Relaxed structures from a DFT study of these cases:
- solid Er(phen)(acac)3; molecular crystal, 4 formula units per primitive cell
- gaseous Er(phen)(acac)3; 4 formula units per primitive cell

They can include metastable forms, forms that only their symmetry keeps from distorting, and reference structures, such as a clean host or a free molecule. Many lattices were held, and may come from another functional.

The crystal (ErC27H29N2O6), relaxed in rev-vdW-DF2 with the lattice free:
{"group": "P2_1/c", "cell": {"a": 9.339, "b": 20.745, "c": 15.927, "beta": 118.59}, "sites": [["C", "4e", 0.0206, 0.2266, 0.1436], ["C", "4e", 0.0545, 0.6449, 0.6931], ["C", "4e", 0.0824, 0.7372, 0.938], ["C", "4e", 0.125, 0.2174, 0.5257], ["C", "4e", 0.1264, 0.1119, 0.3452], ["C", "4e", 0.1684, 0.692, 0.6824], ["C", "4e", 0.1808, 0.2171, 0.164], ["C", "4e", 0.1811, 0.1837, 0.4679], ["C", "4e", 0.1814, 0.0705, 0.6547], ["C", "4e", 0.2054, 0.0058, 0.6196], ["C", "4e", 0.2372, 0.2452, 0.1044], ["C", "4e", 0.2559, 0.5823, 0.4338], ["C", "4e", 0.2653, 0.0043, 0.5532], ["C", "4e", 0.2731, 0.5518, 0.0064], ["C", "4e", 0.2873, 0.1157, 0.3606], ["C", "4e", 0.2894, 0.6687, 0.661], ["C", "4e", 0.3014, 0.5463, 0.9208], ["C", "4e", 0.3035, 0.0393, 0.154], ["C", "4e", 0.3224, 0.597, 0.366], ["C", "4e", 0.3466, 0.1898, 0.4894], ["C", "4e", 0.3973, 0.1553, 0.4321], ["C", "4e", 0.3978, 0.7086, 0.6467], ["C", "4e", 0.4024, 0.239, 0.1229], ["C", "4e", 0.4552, 0.2296, 0.5676], ["C", "4e", 0.4626, 0.0737, 0.1802], ["C", "4e", 0.4672, 0.5665, 0.3803], ["C", "4e", 0.4686, 0.1779, 0.8677], ["Er", "4e", 0.2204, 0.6522, 0.1505], ["H", "4e", 0.0281, 0.7069, 0.3115], ["H", "4e", 0.0358, 0.0809, 0.2897], ["H", "4e", 0.0582, 0.0889, 0.6053], ["H", "4e", 0.0587, 0.6521, 0.7629], ["H", "4e", 0.0716, 0.1556, 0.8624], ["H", "4e", 0.0829, 0.5944, 0.6864], ["H", "4e", 0.149, 0.5503, 0.3969], ["H", "4e", 0.1824, 0.5384, 0.8564], ["H", "4e", 0.1912, 0.065, 0.726], ["H", "4e", 0.2094, 0.0749, 0.145], ["H", "4e", 0.2101, 0.7291, 0.9574], ["H", "4e", 0.2131, 0.6267, 0.4526], ["H", "4e", 0.2591, 0.011, 0.0879], ["H", "4e", 0.2665, 0.1894, 0.2262], ["H", "4e", 0.2703, 0.1064, 0.6574], ["H", "4e", 0.2918, 0.0503, 0.5303], ["H", "4e", 0.3031, 0.6166, 0.6584], ["H", "4e", 0.3208, 0.0069, 0.2132], ["H", "4e", 0.3261, 0.0885, 0.3165], ["H", "4e", 0.3459, 0.5583, 0.4993], ["H", "4e", 0.3506, 0.2003, 0.8186], ["H", "4e", 0.3534, 0.5912, 0.9104], ["H", "4e", 0.3803, 0.5055, 0.9265], ["H", "4e", 0.4174, 0.7336, 0.9165], ["H", "4e", 0.4605, 0.1256, 0.8558], ["H", "4e", 0.4693, 0.0363, 0.0565], ["H", "4e", 0.4778, 0.6597, 0.0557], ["H", "4e", 0.4848, 0.2093, 0.1831], ["H", "4e", 0.49, 0.1875, 0.941], ["N", "4e", 0.0331, 0.7101, 0.9956], ["N", "4e", 0.0736, 0.1454, 0.3963], ["O", "4e", 0.1472, 0.7486, 0.1939], ["O", "4e", 0.1634, 0.544, 0.1497], ["O", "4e", 0.2394, 0.6362, 0.2979], ["O", "4e", 0.2499, 0.609, 0.0285], ["O", "4e", 0.3913, 0.7296, 0.1443], ["O", "4e", 0.4774, 0.6078, 0.2435]]}

A free molecule (27 C, 1 Er, 29 H, 2 N and 6 O atoms), relaxed in rev-vdW-DF2:
65
pbc="F F F"
H -4.336 -4.04 1.936
H -3.992 -2.692 3.985
H -3.84 -4.437 -0.504
H -2.893 -0.726 5.125
H -2.604 -3.719 -2.57
H -1.349 1.247 4.949
H -1.213 4.153 -2.431
H 2.893 0.498 -4.358
H 2.696 -1.352 3.747
H -1.052 -1.74 -2.429
H -0.203 1.699 2.75
H -0.704 1.565 -4.642
H -1.739 3.013 -4.404
H -2.388 1.364 -4.126
H 0.32 4.931 0.543
H -1.374 4.676 0.996
H -0.985 5.509 -0.545
H 2.412 -2.845 -3.466
H 2.517 -1.745 -4.882
H 0.93 -2.288 -4.256
H 2.405 3.622 -2.991
H 3.573 2.713 -4.008
H 3.941 3.088 -2.29
H 1.918 -4.022 1.66
H 0.429 -3.656 2.544
H 2.006 -3.566 3.395
H 4.064 1.669 2.806
H 3.598 0.744 4.271
H 2.603 2.122 3.689
O -0.788 0.875 -2.071
O -0.334 2.366 0.231
O 1.298 -1.062 -1.89
O 2 1.57 -1.341
O 1.041 -1.657 0.879
O 1.902 0.911 1.442
C -3.66 -3.182 1.929
C -3.47 -2.439 3.059
C -3.164 -3.578 -0.49
C -2.379 -0.492 4.19
C -2.485 -3.185 -1.626
C -1.529 0.593 4.095
C -0.956 3.241 -1.892
C 2.426 0.417 -3.376
C 2.24 -0.996 2.823
C -2.987 -2.853 0.709
C -2.592 -1.307 3.057
C -1.618 -2.078 -1.559
C -0.88 0.85 2.872
C -2.095 -1.748 0.675
C -1.896 -0.963 1.867
C -1.051 2.016 -2.581
C -0.644 3.349 -0.522
C 1.874 -0.822 -3.006
C 2.479 1.539 -2.522
C 1.581 -1.933 2.001
C 2.402 0.361 2.479
N -1.422 -1.385 -0.443
N -1.05 0.093 1.794
C -1.502 2.01 -4.025
C -0.681 4.707 0.141
C 1.951 -1.984 -3.972
C 3.148 2.807 -3
C 1.492 -3.377 2.444
C 3.218 1.262 3.38
Er 0.492 0.289 -0.243

A free molecule (27 C, 1 Er, 29 H, 2 N and 6 O atoms), relaxed in rev-vdW-DF2:
65
pbc="F F F"
H 0.143 4.656 4.14
H 2.509 4.592 3.411
H -2.221 3.812 3.899
H 4.282 3.637 1.889
H -3.824 2.275 2.725
H 4.864 2.045 0.036
H -1.333 0.703 -4.732
H -3.618 -3.528 -1.448
H 3.573 -2.031 2.476
H -2.938 0.726 0.948
H 3.051 0.578 -0.92
H -4.077 -0.055 -2.817
H -3.594 0.974 -4.206
H -3.884 1.692 -2.586
H 1.919 -0.395 -4.565
H 2.052 1.357 -4.33
H 0.869 0.708 -5.513
H -3.736 -2.842 1.973
H -4.775 -3.184 0.548
H -4.548 -1.509 1.138
H -2.589 -4.203 -3.443
H -0.797 -4.284 -3.351
H -1.57 -2.895 -4.13
H 1.486 0.104 4.202
H 2.548 -1.318 4.461
H 0.76 -1.492 4.446
H 3.677 -3.643 -0.571
H 4.76 -2.924 0.666
H 4.44 -2.081 -0.888
O -1.838 0.455 -1.455
O 0.826 0.3 -2.236
O -1.913 -1.536 0.6
O -0.583 -2.207 -1.746
O 0.522 -0.843 1.897
O 1.874 -1.69 -0.364
C 0.463 3.97 3.352
C 1.768 3.935 2.95
C -1.881 3.131 3.114
C 3.525 2.986 1.443
C -2.763 2.287 2.471
C 3.848 2.11 0.426
C -1.037 0.563 -3.692
C -2.77 -2.914 -1.142
C 2.723 -1.74 1.858
C -0.518 3.119 2.748
C 2.194 3.045 1.912
C -2.279 1.419 1.474
C 2.843 1.283 -0.111
C -0.127 2.213 1.727
C 1.251 2.175 1.304
C -2.044 0.596 -2.708
C 0.339 0.457 -3.406
C -2.83 -2.283 0.113
C -1.649 -2.859 -1.996
C 1.594 -1.186 2.495
C 2.784 -2.004 0.475
N -1 1.376 1.117
N 1.586 1.307 0.319
C -3.481 0.819 -3.124
C 1.34 0.542 -4.536
C -4.052 -2.481 0.982
C -1.671 -3.617 -3.304
C 1.618 -0.971 3.993
C 3.998 -2.704 -0.094
Er -0.089 -0.526 -0.314
